Relaxed surfaces of CaIn4Se7 (C2)

Miller indices refer to the conventional cell with roughly a = 13.7 Å, b = 5.8 Å, c = 9.3 Å, beta = 95.8°. A slab's termination, or an adsorbate's site, needn't be the most stable one. Unless it was free, the lattice is the bulk crystal's, which may come from another functional.

A (201) slab (4 Ca, 16 In and 28 Se atoms), relaxed in r2SCAN with the first 14 atoms held:
48
Lattice="11.8698 0 0 -2.9674 11.8913 0 0 0 25.6303" pbc="T T F"
In 2.96 9.868 11.294
In 8.895 9.868 11.294
Se 4.647 2.473 11.701
Se 10.582 2.473 11.701
Se -1.617 11.856 12.458
Se 4.317 11.856 12.458
Ca 2.929 4.438 12.815
Ca 8.864 4.438 12.815
Se 1.35 8.91 13.172
Se 7.285 8.91 13.172
Se -1.287 6.402 13.93
Se 4.647 6.402 13.93
In -0.008 10.899 14.336
In 5.927 10.899 14.336
Se 4.549 4.597 7.823
Se 10.504 4.601 7.753
Ca -1.571 10.803 8.448
Se 7.488 1.638 8.553
Se 1.66 1.76 8.568
In 9.26 6.071 9.342
In 3.417 6.144 9.434
Se 1.277 10.815 9.43
Se 7.512 10.862 9.372
In 6.018 3.423 9.589
In 0.004 3.464 9.628
Se -1.416 8.27 9.946
Se 4.535 8.311 10.036
In 8.934 0.825 10.473
In 3.055 0.873 10.586
Se 1.298 5.513 10.751
Se 7.23 5.543 10.762
Se 1.313 3.356 14.901
Se 7.217 3.35 14.856
In 3.047 8 15.035
In 8.946 8.054 15.165
Se 10.465 0.568 15.598
Se 4.525 0.607 15.674
In -0.02 5.42 16.019
In 6.046 5.454 16.03
In 9.311 2.717 16.194
Se 4.25 9.939 16.201
In 3.37 2.825 16.295
Se -1.394 9.92 16.261
Se 1.662 7.108 17.06
Se 7.462 7.281 17.071
Ca 1.406 9.964 17.173
Se 10.438 4.27 17.821
Se 4.613 4.293 17.869

A (100) slab (4 Ca, 16 In and 28 Se atoms), relaxed in r2SCAN:
48
Lattice="9.1488 0 0 0 11.8698 0 0 0 28.8108" pbc="T T F"
Ca 7.979 5.526 7.43
Se 5.424 4.549 7.458
Se 6.989 7.906 8.493
Se 7.286 1.243 8.552
Se 0.786 4.374 9.233
Se 1.041 10.384 9.359
In 5.41 5.987 9.5
In 5.719 0.294 10.23
In 8.076 2.91 10.35
Se 3.457 7.546 10.309
In 8.311 9.019 10.376
Se 3.531 1.637 10.452
In 1.572 5.924 11.187
In 1.659 11.811 11.355
Se 6.401 4.573 11.592
Se 6.39 10.292 11.808
Se 8.788 7.269 12.244
Se 8.834 1.361 12.319
In 4.417 3.109 12.524
In 4.312 8.769 12.532
Se 2.552 4.741 13.265
Se 2.644 10.561 13.412
Se 5.114 1.541 14.405
Ca 0.539 3.07 14.405
Se 5.114 7.236 14.405
Ca 0.539 8.891 14.405
Se 7.583 10.561 15.399
Se 7.675 4.741 15.546
In 5.81 3.109 16.287
In 5.915 8.769 16.279
Se 1.393 1.361 16.492
Se 1.439 7.269 16.566
Se 3.837 10.292 17.003
Se 3.826 4.573 17.219
In 8.568 11.811 17.456
In 8.655 5.924 17.624
Se 6.696 1.637 18.359
In 1.916 9.019 18.435
In 2.151 2.91 18.461
Se 6.77 7.546 18.502
In 4.508 0.294 18.581
In 4.817 5.987 19.31
Se 0.038 10.384 19.452
Se 0.292 4.374 19.578
Se 2.941 1.243 20.259
Se 3.238 7.906 20.318
Se 4.803 4.549 21.353
Ca 2.248 5.526 21.381

A (201) slab (2 Ca, 8 In and 14 Se atoms), relaxed in r2SCAN with the first 8 atoms held:
24
Lattice="5.9349 0 0 -2.9674 11.8913 0 0 0 25.2733" pbc="T T F"
Se 1.264 5.591 10.815
In 2.96 9.868 11.294
Se 4.647 2.473 11.701
Se -1.617 11.856 12.458
Ca 2.929 4.438 12.815
Se 1.35 8.91 13.172
Se -1.287 6.402 13.93
In -0.008 10.899 14.336
Se 4.571 4.719 7.751
Ca -1.832 11.011 8.43
Se 1.667 1.878 8.56
In 3.238 6.139 9.33
Se 1.344 10.917 9.284
In -0.05 3.535 9.654
Se -1.53 8.415 9.667
In 2.99 0.902 10.628
Se 1.286 3.36 14.806
Se 4.602 0.851 14.96
In 3.073 8.078 15.213
In 0.102 5.428 16.028
In 3.439 2.787 16.107
Se -1.6 10.105 16.11
Se 1.513 7.263 17.036
Se 4.525 4.272 17.777

A (001) slab (2 Ca, 8 In and 14 Se atoms), relaxed in r2SCAN with the first 12 atoms held:
24
Lattice="5.9349 0 0 -2.9674 6.9165 0 0 0 32.2281" pbc="T T F"
In 0.007 4.03 12.099
Se 1.68 2.115 12.638
Ca 5.897 0 13.429
Se -1.287 4.801 14.221
In 2.975 2.886 14.76
Se 4.232 0.795 15.597
Se 1.35 3.773 16.631
In -0.008 1.604 17.409
Se -1.457 6.56 17.99
In 2.96 4.599 18.571
Se 4.317 2.43 19.349
Se 1.264 5.409 20.383
Se 1.566 4.175 7.385
Se 1.491 0.127 8.538
In 0.422 2.374 8.694
In 2.88 5.191 9.321
Se 4.362 3.032 10.253
Se 1.323 6.076 11.241
In 0.011 3.335 21.18
Se 1.377 1.165 21.48
Ca 2.937 5.923 22.778
In 3.21 1.536 23.199
Se -1.336 3.671 23.399
Se 0.762 6.425 24.471

A (111) slab (6 Ca, 24 In and 42 Se atoms), relaxed in r2SCAN with the first 28 atoms held:
72
Lattice="10.9052 0 0 -2.3253 14.8716 0 0 0 28.8993" pbc="T T F"
In 4.603 2.103 12.127
In 3.44 9.539 12.127
Se 6.994 1.004 12.155
Se 5.831 8.439 12.155
Ca 2.088 5.56 12.729
Ca 0.925 12.996 12.729
Se 4.755 4.574 12.852
Se 3.593 12.01 12.852
In 0.687 1.611 13.401
In -0.476 9.046 13.401
Se 3.116 0.757 13.781
Se 1.954 8.193 13.781
Se 0.352 4.007 14.35
Se -0.81 11.443 14.35
Se 8.908 7.365 14.631
Se 7.746 14.8 14.631
In 7.686 0.986 14.716
In 6.523 8.421 14.716
In 5.295 4.582 15.406
In 4.132 12.018 15.406
Se 7.739 3.553 15.462
Se 6.577 10.989 15.462
Se 5.083 6.978 16.242
Se 3.92 14.414 16.242
In 1.373 3.966 16.744
In 0.21 11.402 16.744
Se 3.764 2.867 16.772
Se 2.601 10.303 16.772
Se 4.442 6.486 7.872
Se 3.554 13.648 7.859
Se 8.196 6.4 8.045
In 6.374 8.129 8.189
Se 7.84 2.662 8.399
Se 6.601 10.571 8.517
In 5.869 1.036 8.744
In 2.564 7.556 9.19
Se 4.025 2.589 9.629
Ca 6.167 4.707 9.711
Se 2.473 9.993 9.737
Se 1.049 5.683 9.95
Ca 4.561 12.236 9.981
Se 0.125 13.078 10.034
In 9.499 6.616 10.293
Se 0.216 1.726 10.748
In -2.035 13.957 10.738
Se -1.097 9.178 10.821
In 8.677 2.585 10.851
In 7.437 10.248 11.018
Se 6.923 12.667 11.745
Se 8.287 4.96 11.839
Se 0.464 13.937 17.16
Ca 9.267 7.455 17.563
Se 1.072 6.286 17.826
In 8.054 3.142 18.051
In 7.168 11.183 18.229
Se -0.25 2.502 18.27
Se -1.289 10.144 18.395
Se 6.924 13.613 18.624
Ca -1.519 14.742 19.037
In 2.241 14.373 19.089
Se 5.843 9.26 19.217
Se 8.22 5.418 19.326
Se 6.525 1.637 19.416
In 3.525 10.356 19.375
In 4.373 3.151 19.479
In -0.227 4.809 19.762
Se 4.877 5.585 19.876
In 2.619 6.563 20.437
Se 3.028 1.182 20.467
Se 3.388 12.665 20.495
Se 1.823 8.919 20.658
Se 1.215 4.834 21.767

A (11-1) slab (3 Ca, 12 In and 21 Se atoms), relaxed in r2SCAN with the first 12 atoms held:
36
Lattice="7.5262 0 0 -2.9954 10.4858 0 0 0 28.6525" pbc="T T F"
Se 2.132 10.364 12.254
Ca 5.201 2.673 12.788
Se 2.58 3.73 13.046
Se 0.595 6.821 13.613
In 0.72 9.399 14.226
Se -1.809 10.27 14.184
In 1.361 2.32 14.864
Se 6.468 3.175 15.278
Se 4.248 6.649 15.405
In -0.861 5.758 15.53
In 4.323 9.152 16.144
Se 1.923 9.964 16.398
Se 4.158 8.577 8.1
Se 5.977 0.128 8.452
Se 3.141 4.319 8.744
Se 1.85 0.885 9.537
Se 0.472 7.488 9.45
In 3.032 6.681 9.554
In 0.939 10.002 9.918
In 1.76 3.275 10.614
Se -0.797 3.83 10.63
Ca 4.57 9.671 10.84
In -0.801 6.297 11.439
Se 4.28 7.02 11.855
Se 2.642 2.524 17.032
Se 0.427 6.375 17.643
Ca 3.048 5.279 17.921
Se -2.329 10.102 18.475
In 0.598 2.3 18.694
Se 5.875 3.535 19.007
In 3.157 8.976 19.65
In 4.099 1.923 19.838
Se 3.924 6.693 20.205
In -0.628 6.29 20.323
Se 2.069 3.284 20.572
Se 1.151 10.043 20.688
